Relaxed structures: Fm-3m VH2(110) on Fddd TiSi2(001)

8 cells of VH2(110) on 5 of TiSi2(001), with [001] along [010]; the film is strained by +1.0% and −1.6% in the plane and +0.3% along its normal. The learned potential PET-MAD placed the film on the substrate, for up to three pairs of terminations. DFT then relaxed up to 6 Å on each side of the interface, with the rest of the substrate held and the rest of the film rigid, and the same atoms of each slab alone.

The interface (112 H, 60 Si, 30 Ti and 56 V atoms), relaxed in r2SCAN+rVV10:
258
Lattice="7.1139 4.1312 0 -9.5546 8.2623 0 0 0 34.56" pbc="T T F"
Si 2.381 1.488 6.523
Si -0.024 2.642 6.525
Ti -2.403 4.13 6.501
Ti 2.353 4.13 6.501
Ti 7.11 4.13 6.501
Si -4.774 5.619 6.523
Si -0.018 5.619 6.523
Si 4.739 5.619 6.523
Si -7.18 6.773 6.525
Si -2.423 6.773 6.525
Si 2.334 6.773 6.525
Ti -4.802 8.261 6.501
Ti -0.046 8.261 6.501
Si -2.417 9.75 6.523
Si -4.822 10.904 6.525
Si 0.021 1.376 8.631
Si -2.422 2.752 8.63
Si 2.334 2.752 8.63
Ti -0.022 4.131 8.604
Ti 4.735 4.131 8.604
Si -2.378 5.507 8.631
Si 2.378 5.507 8.631
Si -4.821 6.883 8.63
Si -0.065 6.883 8.63
Ti -7.177 8.262 8.604
Ti -2.421 8.262 8.604
Ti 2.336 8.262 8.604
Si -4.777 9.638 8.631
Si -0.021 9.638 8.631
Si -2.464 11.014 8.63
Ti -1.2 2.065 10.739
Ti 3.556 2.065 10.739
Si -3.562 3.47 10.736
Si 1.195 3.47 10.736
Si 5.951 3.47 10.736
Si -1.241 4.792 10.736
Si 3.515 4.792 10.736
Ti -3.599 6.196 10.739
Ti 1.157 6.197 10.739
Si -5.961 7.601 10.736
Si -1.204 7.601 10.736
Si -8.396 8.923 10.736
Si -3.64 8.923 10.736
Si 1.116 8.923 10.736
Ti -1.242 10.328 10.739
Si 3.574 3.455 12.829
Si 1.11 4.819 12.836
Si 5.892 4.811 12.847
Si -8.334 7.582 12.847
Si -3.551 7.575 12.836
Si -6.015 8.938 12.829
Ti 1.175 2.071 12.851
Si -1.206 3.458 12.863
Si -3.623 4.806 12.875
Ti -5.969 6.199 12.874
Ti -1.221 6.197 12.873
Ti 3.528 6.195 12.874
Si 1.181 7.587 12.875
Si -1.235 8.936 12.864
Ti -3.617 10.323 12.852
Ti 0 0 14.938
Ti 2.342 4.162 14.891
Ti -4.783 8.234 14.891
Si -0.042 2.793 14.989
Si 4.7 2.768 14.967
Ti -2.412 4.123 14.994
Si -4.743 5.512 15.038
Si 0.013 5.52 15.025
Si 4.782 5.503 15.006
Si -7.222 6.893 15.006
Si -2.452 6.876 15.025
Si 2.303 6.883 15.037
Ti -0.028 8.273 14.994
Si -7.142 9.626 14.966
Si -2.398 9.603 14.99
Si 2.311 2.787 16.93
Si -4.749 9.609 16.932
Si 0.033 1.429 16.987
Si -2.472 10.967 16.989
Si -2.486 2.642 17.144
Si 2.487 5.426 17.118
Si -4.926 6.97 17.12
Si 0.047 9.754 17.144
Si -2.295 5.556 17.171
Si -0.143 6.841 17.172
Ti -4.777 4.132 17.29
Ti 0.025 4.111 17.272
Ti 4.8 4.064 17.275
Ti -7.239 8.335 17.276
Ti -2.462 8.284 17.271
H 5.961 4.007 18.91
H -8.399 8.386 18.912
H 4.419 2.682 19.012
H -0.64 3.437 19.006
H 1.044 4.207 19.02
H -3.478 8.185 19.022
H -1.796 8.956 19.005
H -6.853 9.704 19.01
V -1.069 1.724 19.088
H -4.002 4.615 19.054
V 1.234 6.011 19.144
V -3.669 6.381 19.145
H 1.566 7.778 19.055
V -1.367 10.668 19.088
V 2.709 3.479 19.175
V -2.332 4.008 19.239
H 2.894 5.271 19.228
H -1.995 5.762 19.243
H -6.827 6.033 19.196
H 4.389 6.361 19.191
H -0.44 6.633 19.242
H -5.331 7.118 19.229
V -0.103 8.386 19.24
V -5.145 8.907 19.175
H 0.158 1.78 20.486
V 5.306 3.187 20.502
V -7.74 9.208 20.502
H -2.593 10.614 20.487
H 1.893 2.768 20.602
V 0.281 3.619 20.555
H 3.682 3.911 20.63
V -4.774 4.131 20.629
H 5.434 4.99 20.597
H -4.601 5.915 20.643
H 2.168 6.478 20.641
H -2.838 6.986 20.65
H -7.868 7.403 20.597
H -6.116 8.482 20.633
V -2.715 8.776 20.557
H -4.328 9.625 20.599
H -3.177 3.364 20.689
H -1.332 4.418 20.679
H 0.405 5.408 20.651
V 3.773 5.699 20.728
V -6.207 6.695 20.732
H -1.103 7.978 20.681
H 0.745 9.029 20.689
V -1.217 6.199 20.778
H 4.476 2.619 22.042
H 6.206 3.619 22.034
H -8.639 8.779 22.035
H -6.907 9.777 22.041
V -0.725 1.283 22.054
H -2.354 2.063 22.131
H -0.582 3.088 22.072
V 2.819 3.314 22.092
V -2.237 3.86 22.115
H 1.176 4.098 22.075
H -3.879 4.66 22.113
V 1.315 5.918 22.115
V -3.745 6.474 22.114
H 1.447 7.737 22.115
H -3.607 8.299 22.077
V -0.192 8.532 22.115
V -5.246 9.076 22.091
H -1.85 9.31 22.072
H -0.08 10.334 22.134
V -1.706 11.108 22.052
H 2.916 5.112 22.154
H -2.152 5.656 22.164
H -0.28 6.741 22.163
H -5.348 7.285 22.153
V 1.777 1.047 23.57
H 0.14 1.823 23.571
H 1.914 2.853 23.57
V 5.334 3.112 23.57
H -3.143 3.369 23.57
V 0.278 3.629 23.57
H 3.697 3.889 23.571
V -4.778 4.145 23.57
H -1.359 4.405 23.571
H 5.471 4.919 23.57
H 0.414 5.435 23.57
V 3.835 5.694 23.57
H -4.642 5.951 23.57
V -1.221 6.211 23.57
H 2.198 6.471 23.571
V -6.278 6.727 23.57
H -2.859 6.987 23.571
H -7.915 7.503 23.571
H -1.085 8.017 23.57
H -6.141 8.533 23.57
V -2.721 8.793 23.57
H 0.698 9.053 23.571
H -4.358 9.569 23.571
H -2.584 10.599 23.57
H 0.902 0.531 25.048
V -0.741 1.286 25.021
H 2.657 1.549 25.047
H 4.459 2.597 25.048
H -0.597 3.113 25.048
V 2.816 3.351 25.021
H 6.214 3.615 25.047
V -2.24 3.868 25.021
H 1.158 4.131 25.047
H -3.899 4.647 25.047
H 2.959 5.179 25.048
H -2.097 5.695 25.048
V 1.316 5.933 25.021
H -7.153 6.212 25.048
H 4.714 6.197 25.047
V -3.74 6.45 25.021
H -0.342 6.713 25.047
H -5.398 7.229 25.047
H 1.46 7.761 25.048
H -3.596 8.277 25.048
V -0.183 8.515 25.021
V -5.239 9.032 25.021
H -1.841 9.295 25.047
V -1.682 11.097 25.021
H 0.208 1.861 26.444
H 1.838 2.809 26.435
H -3.219 3.325 26.435
H 3.765 3.926 26.444
H -1.292 4.443 26.444
H 5.395 4.874 26.435
H 0.338 5.391 26.435
H -4.718 5.907 26.435
H 2.265 6.508 26.444
H -2.791 7.025 26.444
H -7.847 7.541 26.444
H -1.161 7.973 26.435
H -6.218 8.489 26.435
H 0.766 9.09 26.444
H -4.29 9.607 26.444
H -2.661 10.555 26.435
V 1.769 1.054 26.619
V 5.326 3.12 26.619
V 0.269 3.636 26.619
V -4.787 4.153 26.619
V 3.826 5.702 26.619
V -1.23 6.218 26.619
V -6.287 6.735 26.619
V -2.73 8.8 26.619
V -0.581 0.988 27.672
V 2.976 3.054 27.672
V -2.08 3.57 27.672
V 1.477 5.636 27.672
V -3.579 6.152 27.672
V -0.023 8.218 27.672
V -5.079 8.734 27.672
V -1.522 10.8 27.672
H -0.481 2.872 28.109
H 1.297 3.903 28.119
H -3.76 4.419 28.119
H 3.076 4.937 28.109
H -1.98 5.454 28.109
H 4.854 5.969 28.119
H -0.203 6.485 28.119
H -5.259 7.001 28.119
H 1.577 7.519 28.109
H -3.48 8.036 28.109
H -8.536 8.552 28.109
H -1.702 9.067 28.119
H -6.758 9.583 28.119
H 0.077 10.101 28.109
H -4.979 10.618 28.109
H -3.201 11.649 28.119

The strained slab of Fm-3m VH2(110) alone (112 H and 56 V atoms), relaxed in r2SCAN+rVV10:
168
Lattice="7.1139 4.1312 0 -9.5546 8.2623 0 0 0 22.4" pbc="T T F"
H -2.355 2.053 6.642
H -0.617 3.062 6.649
H 1.198 4.122 6.619
H -3.854 4.63 6.623
H 2.938 5.132 6.625
H -2.112 5.642 6.63
H -0.302 6.71 6.638
H -5.355 7.211 6.61
H 1.434 7.718 6.643
H -3.611 8.225 6.616
H -6.856 9.796 6.607
H -5.112 10.809 6.614
H -8.677 8.747 6.66
H -1.8 9.293 6.652
H -0.066 10.3 6.658
H -3.297 11.87 6.654
V 2.821 3.33 6.995
V -2.237 3.849 7.044
V 1.319 5.916 7.029
V -3.734 6.428 7.007
V -5.234 9.009 6.987
V -0.739 1.27 7.077
V -0.181 8.501 7.067
V -1.681 11.084 7.087
V 0.3 3.614 8.159
V -4.763 4.127 8.159
V 3.832 5.666 8.159
V -1.218 6.186 8.158
V -6.248 6.718 8.159
V -2.732 8.76 8.159
V -7.745 9.301 8.159
V -4.234 11.34 8.159
H 0.238 1.848 8.326
H 1.883 2.811 8.301
H -3.198 3.303 8.318
H 3.744 3.889 8.296
H -1.28 4.416 8.314
H 5.394 4.843 8.331
H 0.363 5.383 8.313
H -4.675 5.898 8.305
H 2.263 6.485 8.308
H -2.802 6.986 8.3
H -7.813 7.535 8.33
H -1.159 7.952 8.327
H -6.165 8.49 8.298
H 0.787 9.08 8.322
H -4.314 9.564 8.293
H -2.669 10.524 8.334
V -0.741 1.284 9.705
H -0.577 3.109 9.702
V 2.819 3.347 9.724
V -2.24 3.865 9.713
H 1.161 4.114 9.703
H -3.899 4.629 9.703
H 2.973 5.168 9.704
H -2.081 5.686 9.703
V 1.319 5.93 9.717
H -7.131 6.209 9.702
H 4.709 6.176 9.702
V -3.738 6.445 9.721
H -0.344 6.693 9.702
H -5.393 7.213 9.704
H 1.478 7.755 9.703
H -3.585 8.265 9.705
V -0.181 8.513 9.708
H -8.63 8.792 9.702
V -5.236 9.026 9.726
H -1.848 9.274 9.702
H -6.891 9.795 9.705
H -5.085 10.846 9.705
V -1.682 11.096 9.703
H -3.349 11.855 9.702
V 1.78 1.04 11.207
H 0.143 1.816 11.208
H 1.917 2.846 11.208
V 5.337 3.106 11.207
H -3.139 3.362 11.208
V 0.281 3.622 11.207
H 3.7 3.882 11.208
V -4.775 4.138 11.207
H -1.356 4.398 11.208
H 5.474 4.912 11.208
H 0.418 5.428 11.208
V 3.838 5.687 11.207
H -4.639 5.944 11.208
V -1.218 6.204 11.207
H 2.201 6.464 11.208
V -6.275 6.72 11.207
H -2.856 6.98 11.208
H -7.912 7.497 11.208
H -1.082 8.01 11.208
H -6.138 8.527 11.208
V -2.718 8.786 11.207
H 0.701 9.046 11.208
H -4.355 9.562 11.208
H -2.581 10.592 11.208
H 0.905 0.524 12.685
V -0.738 1.279 12.659
H 4.462 2.59 12.685
H -0.594 3.107 12.685
V 2.819 3.344 12.659
V -2.237 3.861 12.659
H 1.161 4.124 12.684
H -3.896 4.641 12.684
H 2.963 5.172 12.685
H -2.094 5.688 12.685
V 1.32 5.926 12.659
H -7.15 6.205 12.685
H 4.718 6.19 12.684
V -3.737 6.443 12.659
H -0.339 6.706 12.684
H -5.395 7.222 12.684
H 1.463 7.754 12.685
H -3.593 8.27 12.685
V -0.18 8.508 12.659
V -5.236 9.025 12.659
H -1.838 9.288 12.684
H -6.894 9.804 12.684
V -1.679 11.09 12.659
H -3.338 11.87 12.684
H 0.211 1.854 14.081
H 1.841 2.802 14.073
H -3.216 3.318 14.073
H 3.768 3.92 14.081
H -1.288 4.436 14.081
H 5.398 4.867 14.073
H 0.341 5.384 14.073
H -4.715 5.9 14.073
H 2.269 6.502 14.081
H -2.788 7.018 14.081
H -7.844 7.534 14.081
H -1.158 7.966 14.073
H -6.214 8.482 14.073
H 0.769 9.084 14.081
H -4.287 9.6 14.081
H -2.657 10.548 14.073
V 1.772 1.048 14.256
V 5.329 3.113 14.256
V 0.272 3.63 14.256
V -4.784 4.146 14.256
V 3.829 5.695 14.256
V -1.227 6.212 14.256
V -6.283 6.728 14.256
V -2.726 8.793 14.256
V -0.578 0.981 15.31
V 2.98 3.047 15.31
V -2.077 3.563 15.31
V 1.48 5.629 15.31
V -3.576 6.145 15.31
V -0.019 8.211 15.31
V -5.076 8.727 15.31
V -1.519 10.793 15.31
H -0.478 2.865 15.747
H 3.079 4.93 15.747
H -1.977 5.447 15.747
H 1.58 7.512 15.747
H -3.476 8.029 15.747
H -8.533 8.545 15.747
H 0.08 10.094 15.747
H -4.976 10.611 15.747
H 1.3 3.896 15.757
H -3.756 4.412 15.757
H 4.857 5.962 15.757
H -0.199 6.478 15.757
H -5.256 6.995 15.757
H -1.699 9.06 15.757
H -6.755 9.576 15.757
H -3.198 11.642 15.757
